Relaxed point defects in Na2HgGeO4 (C2/c)

Each is one defect in a periodic cell, named by the atoms that it adds and removes. Nearby atoms may have rearranged, and its site needn't be the most stable one. Unless it was free, the lattice is the bulk crystal's, which may come from another functional.

One interstitial H atom (Ge8HHg8Na16O32, charge +1), loosely relaxed in r2SCAN:
65
Lattice="-8.6186 -6.2684 -0.0706 8.6186 -6.2684 0.0706 -0.1791 -6.2684 8.6473" pbc="T T T"
Hg -0.257 -6.537 0.221
Hg 0.23 -12.443 0.38
O 2.624 -3.161 0.422
O 2.518 -9.593 0.466
O -2.263 -6.834 1.017
Na -1.386 -2.834 1.041
Na -1.168 -9.291 1.118
Na 3.207 -5.289 1.178
O 5.758 -6.97 1.278
Na -5.35 -5.354 1.341
H 4.796 -7.221 1.593
Ge -6.492 -8.633 1.878
O -3.386 -4.217 1.876
O 0.456 -1.74 1.856
O -3.385 -10.481 1.954
Ge 2.212 -8.671 1.964
O 0.558 -8.045 2.045
O -0.68 -11.435 2.08
O -0.593 -4.883 2.157
Ge -2.388 -11.865 2.333
O 3.424 -7.412 2.264
Ge -2.248 -5.505 2.261
O -5.421 -7.373 2.476
Na -3.282 -8.414 2.954
O -6.594 -9.967 3.103
Na 1.125 -6.062 3.143
O 2.191 -9.904 3.31
Na 1.068 -12.517 3.433
Na 5.228 -8.706 3.424
O -2.577 -6.344 3.825
O -2.59 -12.668 3.915
Hg 0.089 -3.415 4.015
Hg 0.24 -9.61 4.09
Hg -4.577 -12.276 4.508
Hg 4.112 -12.283 4.67
O -1.717 -9.304 4.719
O 6.835 -9.416 4.962
Na -5.545 -9.416 5.119
O 2.022 -5.78 5.237
O 2.104 -11.907 5.389
Na 2.987 -9.715 5.574
Na -1.082 -7.181 5.62
Na -1.24 -13.522 5.723
O 0.876 -14.491 6.093
O -3.895 -10.656 6.211
Ge -2.198 -10.113 6.258
O 0.905 -8.31 6.253
O 3.75 -7.68 6.448
Ge 6.482 -10.222 6.53
O 3.634 -13.872 6.625
Ge 1.978 -13.226 6.631
O 4.821 -10.832 6.557
Ge 2.088 -7.043 6.55
O -1.146 -11.428 6.758
O 7.618 -11.502 7.004
Na 1.091 -16.542 7.222
Na 0.797 -10.239 7.521
O -2.289 -8.807 7.516
Na 5.436 -12.83 7.631
Na -3.389 -12.562 7.564
O -2.175 -15.138 7.664
O -6.674 -12.362 7.984
O 1.53 -12.417 8.168
Hg -4.351 -9.264 8.207
Hg -4.209 -15.353 8.343

One interstitial H atom (Ge8HHg8Na16O32, charge -1), loosely relaxed in r2SCAN:
65
Lattice="-8.6186 -6.2684 -0.0706 8.6186 -6.2684 0.0706 -0.1791 -6.2684 8.6473" pbc="T T T"
Hg 0.303 -6.801 0.096
Hg 8.102 -6.589 0.221
O 2.476 -3.537 0.502
O 2.578 -9.561 0.598
Na -0.82 -3.593 0.606
Na -5.301 -5.49 0.81
O 6.112 -6.534 1.073
O -2.931 -6.934 1.307
Na 3.556 -5.66 1.25
Na -1.452 -8.87 1.371
H -3.857 -7.216 1.623
O -3.329 -4.156 1.783
Ge -6.552 -8.799 1.858
O 0.389 -1.925 1.857
O -5.417 -7.457 2.127
O -0.592 -11.06 2.174
O -3.453 -10.308 2.157
Ge 2.256 -8.822 2.208
Ge -2.271 -11.591 2.345
O -0.677 -5.169 2.345
O 0.611 -8.17 2.356
Ge -2.391 -5.512 2.387
O 3.424 -7.593 2.697
Na 5.672 -8.341 2.846
Na 1.108 -12.396 2.944
O -6.621 -9.967 3.239
Na 1.235 -6.079 3.199
O 2.209 -10.189 3.408
Na -3.754 -8.521 3.71
O -2.449 -12.532 3.882
O -2.857 -6.177 3.971
Hg 0.015 -3.346 4.055
Hg 0.126 -9.715 4.164
Hg 3.71 -11.943 4.431
Hg -4.392 -12.351 4.709
O -1.844 -9.209 4.866
O 6.775 -9.064 4.944
Na 3.262 -9.046 5.176
O 1.65 -12.254 5.262
O 2.122 -5.847 5.321
Na -1.182 -7.053 5.434
Na -5.839 -9.929 5.453
Na -0.716 -13.139 5.583
O -4.828 -7.876 5.694
O 0.991 -8.388 6.199
O 1.019 -14.828 6.317
O 4.604 -10.546 6.255
Ge 2.242 -13.549 6.416
Ge -2.256 -9.992 6.421
Ge 6.313 -10.047 6.38
O -3.852 -10.774 6.491
O 7.386 -11.396 6.731
Ge 1.952 -7.002 6.707
O -4.957 -13.718 6.864
O -1.047 -11.14 6.971
Na 1.29 -10.646 7.132
Na 5.047 -12.668 7.295
Na -2.94 -12.797 7.642
O -2.388 -8.635 7.646
O -2.351 -15.193 7.738
Na 0.567 -16.446 7.795
O 2.692 -12.741 7.928
O -7.311 -12.408 8.069
Hg 4.232 -9.309 8.445
Hg 4.277 -15.273 8.48
